Relaxed crystal structures

K2HgSe (Fm-3m), relaxed in r2SCAN+rVV10:
{"group": "Fm-3m", "cell": {"a": 7.853}, "sites": [["K", "8c", 0.25, 0.25, 0.25], ["Hg", "4b", 0.5, 0.5, 0.5], ["Se", "4a", 0, 0, 0]]}

K4Hg2PoSe (I41/amd), relaxed in r2SCAN+rVV10:
{"group": "I4_1/amd", "origin": 1, "cell": {"a": 8.122, "c": 15.931}, "sites": [["K", "16f", 0.2204, 0.25, 0.125], ["Hg", "8e", 0, 0, 0.2697], ["Se", "4a", 0, 0, 0], ["Po", "4b", 0, 0, 0.5]]}

K6CaHg4Se4 (P-43m), relaxed in r2SCAN+rVV10:
{"group": "P-43m", "cell": {"a": 7.816}, "sites": [["Ca", "1a", 0, 0, 0], ["K", "3d", 0.5, 0, 0], ["K", "3c", 0, 0.5, 0.5], ["Se", "4e", 0.216, 0.216, 0.216], ["Hg", "4e", 0.7437, 0.7437, 0.7437]]}

Cs2HgSe (Fm-3m), relaxed in r2SCAN+rVV10:
{"group": "Fm-3m", "cell": {"a": 8.499}, "sites": [["Cs", "8c", 0.25, 0.25, 0.25], ["Hg", "4b", 0.5, 0.5, 0.5], ["Se", "4a", 0, 0, 0]]}

K2HgSe (Fm-3m), relaxed in r2SCANh:
{"group": "Fm-3m", "cell": {"a": 7.941}, "sites": [["K", "8c", 0.25, 0.25, 0.25], ["Hg", "4b", 0.5, 0.5, 0.5], ["Se", "4a", 0, 0, 0]]}

K4Hg2PoSe (R-3m), relaxed in r2SCAN+rVV10:
{"group": "R-3m", "cell": {"a": 5.715, "c": 28.04}, "sites": [["Se", "3a", 0, 0, 0], ["Po", "3b", 0, 0, 0.5], ["K", "6c", 0, 0, 0.1168], ["K", "6c", 0, 0, 0.368], ["Hg", "6c", 0, 0, 0.2435]]}

K4Hg2PoSe (Amm2), relaxed in r2SCAN+rVV10:
{"group": "Amm2", "cell": {"a": 9.567, "b": 4.455, "c": 13.696}, "sites": [["Se", "2a", 0, 0, 0.778], ["Hg", "2a", 0, 0, 0.1206], ["Po", "2b", 0.5, 0, 0.3234], ["Hg", "2b", 0.5, 0, 0.9961], ["K", "4c", 0.1697, 0, 0.4095], ["K", "4c", 0.3072, 0, 0.6756]]}
